Relaxed structures from a DFT study of As on Ge's site next to interstitial H in Ge (Fd-3m)

They can include metastable forms and reference structures, such as a clean host or a free molecule. Learned potentials proposed many of the starting structures, and made any amorphous part.

A periodic cell (AsGe255H), relaxed in HSE06:
257
Lattice="-11.372 11.372 11.372 11.372 -11.372 11.372 11.372 11.372 -11.372" pbc="T T T"
Ge 8.529 8.53 -8.529
Ge 11.366 11.373 -8.53
Ge 7.107 7.108 -7.108
Ge 9.948 9.949 -7.107
Ge 7.107 12.792 -7.108
Ge 8.528 5.686 -5.686
Ge 14.212 5.681 -5.678
Ge 5.686 8.528 -5.686
Ge 11.37 8.528 -5.685
Ge 8.529 11.372 -5.687
Ge 5.685 14.214 -5.687
Ge 7.105 4.265 -4.266
Ge 18.478 4.263 -4.265
Ge 4.264 7.107 -4.265
Ge 9.949 7.106 -4.263
Ge 12.787 9.947 -4.258
Ge 7.107 9.95 -4.265
Ge 4.264 12.794 -4.264
Ge 7.109 15.632 -4.268
Ge 15.634 7.069 -4.227
Ge 8.516 2.845 -2.834
Ge 14.213 2.841 -2.841
Ge 5.686 5.687 -2.845
Ge 11.369 5.683 -2.841
Ge 17.058 5.661 -2.818
Ge 2.844 8.532 -2.846
Ge 8.528 8.529 -2.844
Ge 14.212 8.521 -2.839
Ge 5.686 11.372 -2.844
Ge 11.369 11.368 -2.838
Ge 2.845 14.216 -2.841
Ge 7.083 1.425 -1.413
Ge 12.793 1.419 -1.421
Ge 18.477 1.42 -1.421
Ge 15.634 4.248 -1.405
Ge 4.243 4.277 -1.435
Ge 9.947 4.262 -1.419
Ge 7.105 7.108 -1.423
Ge 12.788 7.106 -1.417
Ge 9.946 9.948 -1.418
Ge 4.265 9.952 -1.421
Ge 1.437 12.795 -1.405
Ge 7.11 12.793 -1.425
Ge 4.266 15.637 -1.421
Ge 1.424 18.482 -1.419
Ge 19.899 0 -0.001
Ge 2.842 0.057 0
Ge 5.628 2.843 0
Ge 11.37 2.84 0.002
Ge 17.057 2.832 0.011
Ge 2.835 5.701 -0.008
Ge 8.516 5.677 -0.003
Ge 14.213 5.684 0.002
Ge -0.003 8.532 0.001
Ge 5.686 8.531 -0.001
Ge 11.363 8.522 0.004
Ge 2.854 11.373 0.011
Ge 8.527 11.372 0.001
Ge 0.001 14.216 0.002
Ge 5.689 14.215 -0.001
Ge 2.845 17.059 0.002
Ge 0.009 19.913 -0.003
Ge 1.43 -1.398 1.418
Ge 18.478 -1.422 1.422
Ge 9.952 1.418 1.425
Ge 15.634 1.414 1.429
Ge 21.318 1.423 1.419
Ge 1.408 4.277 1.4
Ge 7.083 4.256 1.418
Ge 12.793 4.263 1.423
Ge 18.477 4.264 1.422
Ge -1.422 7.107 1.421
Ge 4.262 7.111 1.419
Ge 9.942 7.098 1.425
Ge 12.79 9.947 1.421
Ge 1.421 9.952 1.422
Ge 7.107 9.951 1.422
Ge -1.422 12.794 1.422
Ge 4.271 12.795 1.429
Ge 1.422 15.637 1.423
Ge -1.412 18.488 1.425
As 4.337 1.348 1.495
Ge 14.214 -2.844 2.842
Ge 11.375 -0.005 2.847
Ge 17.057 -0.005 2.847
Ge 2.842 2.843 2.785
Ge 14.215 2.844 2.846
Ge 8.537 2.862 2.832
Ge -0.002 5.687 2.844
Ge 5.684 5.692 2.842
Ge 11.377 5.688 2.847
Ge -2.843 8.528 2.843
Ge 2.842 8.531 2.843
Ge 8.528 8.528 2.843
Ge -0.001 11.372 2.844
Ge 5.69 11.372 2.847
Ge -2.845 14.214 2.843
Ge 2.841 14.215 2.846
Ge -0.003 17.053 2.847
Ge 2.824 19.892 2.832
Ge 6.124 -0.439 3.281
H 7.046 -1.361 4.204
Ge 1.43 1.425 4.241
Ge 4.26 4.256 4.241
Ge 7.105 -4.258 4.262
Ge 12.794 -4.265 4.263
Ge 4.194 -1.483 4.326
Ge 9.943 -1.42 4.262
Ge 15.634 -1.424 4.267
Ge 12.793 1.424 4.266
Ge 7.169 1.491 4.326
Ge -1.423 4.265 4.263
Ge 9.957 4.27 4.267
Ge 15.636 4.268 4.268
Ge -4.265 7.108 4.264
Ge 1.42 7.108 4.263
Ge 7.108 7.109 4.265
Ge 12.797 7.111 4.266
Ge -1.422 9.95 4.264
Ge 4.265 9.951 4.264
Ge 9.95 9.95 4.264
Ge -4.265 12.792 4.264
Ge 1.418 12.793 4.268
Ge 7.109 12.795 4.267
Ge -1.426 15.632 4.267
Ge 4.261 15.636 4.266
Ge 1.415 18.473 4.267
Ge 14.216 -5.684 5.682
Ge 5.659 -2.881 5.724
Ge 11.37 -2.839 5.681
Ge 2.824 0.011 5.694
Ge 8.567 0.026 5.724
Ge 14.214 0.001 5.686
Ge 0.009 2.845 5.673
Ge 11.376 2.845 5.694
Ge 5.675 2.862 5.694
Ge -2.843 5.686 5.685
Ge 2.84 5.677 5.673
Ge 8.529 5.687 5.687
Ge 14.219 5.694 5.692
Ge -5.686 8.53 5.686
Ge -0.001 8.529 5.685
Ge 5.686 8.528 5.685
Ge 11.371 8.529 5.686
Ge -2.844 11.372 5.686
Ge 2.844 11.372 5.685
Ge 8.529 11.372 5.686
Ge -0.009 14.21 5.692
Ge 5.684 14.215 5.686
Ge 9.945 -4.26 7.103
Ge 7.105 -1.42 7.101
Ge 12.794 -1.42 7.107
Ge -1.412 1.417 7.099
Ge 4.268 1.417 7.11
Ge 9.988 1.423 7.145
Ge 1.424 4.262 7.105
Ge 7.11 4.27 7.114
Ge 12.798 4.27 7.109
Ge -7.104 7.116 7.117
Ge -1.42 7.106 7.106
Ge 4.268 7.098 7.099
Ge 9.952 7.108 7.109
Ge -4.264 9.949 7.106
Ge 1.425 9.948 7.104
Ge 7.107 9.95 7.107
Ge -1.431 12.789 7.117
Ge 4.264 12.793 7.108
Ge 1.416 15.631 7.109
Ge 11.366 -5.681 8.524
Ge 8.524 -2.839 8.527
Ge 5.69 -0.005 8.532
Ge -2.837 2.838 8.521
Ge 2.845 2.84 8.527
Ge 8.537 2.845 8.533
Ge -5.683 5.681 8.527
Ge 0.002 5.684 8.526
Ge 5.689 5.688 8.534
Ge 11.374 5.688 8.531
Ge -8.532 8.541 8.538
Ge -2.843 8.528 8.527
Ge 2.847 8.522 8.521
Ge 8.529 8.529 8.528
Ge -5.688 11.373 8.523
Ge 0.005 11.368 8.527
Ge 5.685 11.371 8.528
Ge 11.37 11.371 8.527
Ge 8.525 14.214 8.526
Ge 11.397 -0.001 8.554
Ge 12.78 -9.929 9.937
Ge 9.94 -7.101 9.943
Ge 12.786 -4.255 9.943
Ge 1.422 1.419 9.95
Ge -1.421 4.259 9.945
Ge 4.266 4.263 9.95
Ge -4.262 7.101 9.944
Ge 1.426 7.106 9.945
Ge -1.415 9.947 9.944
Ge 4.264 9.947 9.947
Ge 9.949 9.952 9.949
Ge 7.106 -4.265 9.951
Ge 4.261 -1.424 9.95
Ge 9.95 -1.42 9.951
Ge 7.109 1.424 9.95
Ge 9.951 4.27 9.955
Ge 7.109 7.111 9.954
Ge -7.112 9.974 9.959
Ge 11.356 -8.521 11.364
Ge 8.525 -5.684 11.373
Ge 5.684 -2.844 11.371
Ge 2.842 -0.003 11.372
Ge 8.529 0.001 11.371
Ge 0.001 2.841 11.37
Ge 5.689 2.844 11.372
Ge -2.835 5.681 11.37
Ge 2.845 5.684 11.37
Ge 8.535 5.694 11.376
Ge -5.697 8.52 11.353
Ge 0.004 8.521 11.37
Ge 5.685 8.53 11.373
Ge -2.835 11.383 11.353
Ge 2.843 11.369 11.371
Ge -4.203 9.889 12.723
Ge 4.264 -4.265 12.794
Ge 7.109 -1.424 12.791
Ge -1.422 1.421 12.793
Ge 4.271 1.414 12.792
Ge 1.437 4.248 12.791
Ge -4.263 4.264 12.791
Ge 7.11 4.268 12.793
Ge -7.104 7.105 12.797
Ge -1.384 7.069 12.791
Ge 4.264 7.107 12.793
Ge 1.421 9.948 12.791
Ge 8.527 -8.528 14.215
Ge 5.685 -5.686 14.216
Ge 2.844 -2.842 14.215
Ge -0.001 -0.001 14.214
Ge 5.69 -0.005 14.214
Ge -2.843 2.843 14.213
Ge 2.854 2.832 14.214
Ge -5.682 5.682 14.219
Ge 0.025 5.661 14.215
Ge 5.686 5.686 14.214
Ge -2.805 8.491 14.189
Ge 4.265 -1.421 15.636
Ge 1.421 1.42 15.635
Ge -1.422 4.263 15.635
Ge 4.265 4.264 15.635
Ge 2.842 0 17.056
Ge -0.003 2.842 17.054
Ge 5.686 2.844 17.056
Ge -2.848 5.688 17.053
Ge 1.42 -1.42 18.478
Ge -1.422 1.421 18.479
Ge 4.262 1.423 18.475
Ge 1.414 4.271 18.469
Ge 2.835 2.851 19.886

A periodic cell (AsGe255H), relaxed in r2SCAN:
257
Lattice="-11.3521 11.3521 11.3521 11.3521 -11.3521 11.3521 11.3521 11.3521 -11.3521" pbc="T T T"
Ge 8.513 8.516 -8.514
Ge 11.344 11.354 -8.515
Ge 9.929 9.932 -7.094
Ge 8.511 5.677 -5.677
Ge 14.185 5.672 -5.668
Ge 5.674 8.514 -5.676
Ge 11.349 8.514 -5.675
Ge 8.513 11.352 -5.677
Ge 7.091 4.259 -4.259
Ge 18.444 4.257 -4.257
Ge 4.255 7.096 -4.257
Ge 9.93 7.094 -4.256
Ge 7.093 9.934 -4.258
Ge 4.256 12.772 -4.257
Ge 7.095 15.605 -4.261
Ge 15.604 7.057 -4.218
Ge 12.763 9.931 -4.25
Ge 8.5 2.842 -2.83
Ge 14.187 2.837 -2.836
Ge 5.675 5.678 -2.84
Ge 11.348 5.674 -2.836
Ge 17.026 5.652 -2.813
Ge 8.511 8.515 -2.839
Ge 14.185 8.507 -2.833
Ge 11.348 11.349 -2.832
Ge 5.675 11.353 -2.839
Ge 2.838 14.192 -2.836
Ge 5.678 17.023 -2.841
Ge 7.071 1.423 -1.412
Ge 12.769 1.418 -1.418
Ge 18.443 1.419 -1.418
Ge 15.605 4.242 -1.403
Ge 4.234 4.271 -1.433
Ge 9.928 4.255 -1.417
Ge 7.091 7.097 -1.42
Ge 12.763 7.094 -1.414
Ge 4.256 9.936 -1.419
Ge 9.927 9.932 -1.415
Ge 1.433 12.774 -1.403
Ge 7.096 12.771 -1.423
Ge 4.257 15.611 -1.418
Ge 1.42 18.451 -1.417
Ge 19.862 0.001 -0.001
Ge 2.835 0.055 -0.002
Ge 5.62 2.841 -0.003
Ge 11.348 2.836 0.002
Ge 17.025 2.828 0.011
Ge 2.828 5.692 -0.008
Ge 8.5 5.668 -0.003
Ge 14.187 5.675 0.002
Ge 5.674 8.517 -0.001
Ge 11.342 8.509 0.004
Ge 2.847 11.354 0.011
Ge 8.51 11.353 0.001
Ge 0 14.193 0.002
Ge 5.677 14.191 -0.001
Ge 2.839 17.031 0.003
Ge 0.007 19.879 -0.003
Ge 1.425 -1.396 1.415
Ge 18.445 -1.418 1.42
Ge 9.933 1.416 1.423
Ge 15.606 1.413 1.426
Ge 21.279 1.422 1.417
Ge 1.404 4.271 1.398
Ge 7.071 4.25 1.415
Ge 12.768 4.257 1.421
Ge 18.444 4.258 1.42
Ge -1.421 7.096 1.419
Ge 4.253 7.1 1.417
Ge 9.923 7.087 1.423
Ge 1.417 9.936 1.42
Ge 7.092 9.934 1.42
Ge 12.765 9.931 1.419
Ge -1.421 12.773 1.419
Ge 4.262 12.774 1.426
Ge 1.418 15.611 1.421
Ge -1.411 18.456 1.423
As 4.33 1.346 1.493
Ge 14.188 -2.838 2.836
Ge 11.354 -0.004 2.842
Ge 17.026 -0.004 2.842
Ge 2.834 2.84 2.784
Ge 14.188 2.84 2.841
Ge 19.862 2.839 2.838
Ge 8.52 2.858 2.828
Ge -0.003 5.678 2.839
Ge 5.673 5.683 2.836
Ge 11.356 5.68 2.842
Ge -2.84 8.514 2.837
Ge 2.835 8.517 2.838
Ge 8.511 8.514 2.838
Ge -0.003 11.354 2.838
Ge 5.678 11.354 2.842
Ge 11.349 11.352 2.837
Ge 2.835 14.191 2.841
Ge -0.004 17.023 2.842
Ge 2.817 19.859 2.828
Ge 6.103 -0.428 3.266
H 7.019 -1.347 4.184
Ge 1.425 1.423 4.235
Ge 4.252 4.25 4.234
Ge 7.092 -4.251 4.255
Ge 12.771 -4.257 4.255
Ge 18.445 -4.256 4.256
Ge 4.185 -1.48 4.319
Ge 9.927 -1.417 4.255
Ge 15.606 -1.421 4.259
Ge 12.769 1.423 4.259
Ge 18.445 1.419 4.257
Ge 7.155 1.489 4.319
Ge -1.422 4.259 4.255
Ge 9.938 4.264 4.259
Ge 15.607 4.261 4.26
Ge 1.416 7.097 4.255
Ge 7.094 7.098 4.258
Ge 12.773 7.1 4.259
Ge -1.422 9.934 4.256
Ge 4.256 9.935 4.256
Ge 9.93 9.934 4.257
Ge 1.413 12.772 4.26
Ge 7.095 12.774 4.259
Ge -1.425 15.606 4.259
Ge 4.252 15.61 4.259
Ge 1.411 18.441 4.26
Ge 8.508 -5.674 5.672
Ge 14.19 -5.673 5.672
Ge 5.648 -2.877 5.716
Ge 11.349 -2.834 5.672
Ge 2.816 0.011 5.684
Ge 8.553 0.027 5.716
Ge 14.188 0.002 5.676
Ge 0.007 2.842 5.664
Ge 11.355 2.842 5.683
Ge 17.026 2.838 5.674
Ge 5.665 2.858 5.684
Ge -2.84 5.677 5.675
Ge 2.833 5.669 5.664
Ge 8.513 5.679 5.677
Ge 14.193 5.685 5.682
Ge -5.678 8.516 5.676
Ge -0.003 8.515 5.675
Ge 5.674 8.515 5.675
Ge 11.349 8.516 5.676
Ge -2.841 11.353 5.676
Ge 2.837 11.354 5.674
Ge 8.513 11.354 5.677
Ge -0.01 14.187 5.682
Ge 5.673 14.192 5.676
Ge 9.927 -4.252 7.091
Ge 7.092 -1.416 7.09
Ge 12.77 -1.417 7.095
Ge -1.411 1.415 7.087
Ge 4.259 1.416 7.096
Ge 9.97 1.423 7.133
Ge 1.42 4.255 7.092
Ge 7.096 4.265 7.102
Ge 12.774 4.264 7.096
Ge -7.093 7.104 7.104
Ge -1.419 7.094 7.093
Ge 4.259 7.087 7.086
Ge 9.933 7.097 7.096
Ge -4.258 9.932 7.093
Ge 1.421 9.932 7.09
Ge 7.093 9.934 7.094
Ge -1.429 12.767 7.104
Ge 4.254 12.772 7.095
Ge 1.411 15.605 7.096
Ge 11.345 -5.67 8.509
Ge 8.508 -2.833 8.513
Ge 14.19 -2.834 8.511
Ge 5.679 -0.004 8.517
Ge 11.375 0 8.539
Ge -2.833 2.834 8.506
Ge 2.839 2.836 8.512
Ge 8.52 2.842 8.519
Ge 0.001 5.674 8.511
Ge 5.678 5.68 8.519
Ge 11.352 5.68 8.516
Ge -8.519 8.527 8.522
Ge -2.839 8.514 8.512
Ge 2.841 8.509 8.505
Ge 8.512 8.516 8.513
Ge 0.004 11.349 8.511
Ge -5.679 11.354 8.507
Ge 5.673 11.353 8.513
Ge 11.349 11.352 8.513
Ge 8.509 14.19 8.512
Ge 12.756 -9.911 9.92
Ge 9.921 -7.087 9.926
Ge 7.092 -4.256 9.934
Ge 12.762 -4.246 9.926
Ge 4.252 -1.42 9.933
Ge 9.931 -1.417 9.934
Ge 1.418 1.418 9.932
Ge 7.095 1.423 9.932
Ge -1.42 4.253 9.927
Ge 4.257 4.257 9.932
Ge 9.932 4.264 9.938
Ge -4.256 7.088 9.926
Ge 1.423 7.094 9.926
Ge 7.095 7.1 9.937
Ge -1.413 9.931 9.926
Ge 4.256 9.931 9.929
Ge 9.93 9.936 9.932
Ge -7.1 9.956 9.94
Ge 11.335 -8.505 11.344
Ge -2.832 5.671 11.349
Ge -5.688 8.507 11.332
Ge 0.004 8.507 11.349
Ge -2.831 11.363 11.332
Ge 8.509 -5.672 11.354
Ge 5.672 -2.838 11.352
Ge 11.347 -2.834 11.353
Ge 2.835 -0.002 11.352
Ge 8.512 0.002 11.351
Ge 0 2.837 11.35
Ge 5.677 2.84 11.352
Ge 2.838 5.675 11.35
Ge 8.518 5.685 11.356
Ge 5.674 8.517 11.353
Ge 2.837 11.35 11.351
Ge -4.196 9.872 12.701
Ge 4.254 -4.256 12.772
Ge 7.095 -1.42 12.769
Ge -1.421 1.42 12.77
Ge 4.262 1.413 12.769
Ge 1.434 4.241 12.769
Ge -4.257 4.258 12.768
Ge 7.096 4.261 12.771
Ge -7.093 7.094 12.775
Ge -1.381 7.057 12.767
Ge 4.256 7.096 12.77
Ge 1.417 9.932 12.768
Ge 5.673 -5.675 14.191
Ge 2.837 -2.836 14.19
Ge 5.678 -0.004 14.189
Ge -2.84 2.839 14.189
Ge 2.847 2.828 14.189
Ge 8.511 2.838 14.189
Ge -5.673 5.673 14.195
Ge 0.024 5.651 14.19
Ge 5.675 5.677 14.189
Ge -2.799 8.474 14.163
Ge 7.093 -4.256 15.609
Ge 4.256 -1.418 15.608
Ge 1.417 1.419 15.607
Ge 7.093 1.419 15.608
Ge -1.421 4.257 15.608
Ge 4.256 4.257 15.607
Ge 2.835 0.001 17.026
Ge -0.005 2.837 17.025
Ge 5.674 2.84 17.026
Ge 1.416 -1.417 18.446
Ge -1.421 1.42 18.447
Ge 4.253 1.422 18.443
Ge 1.41 4.265 18.437
Ge 2.828 2.847 19.851
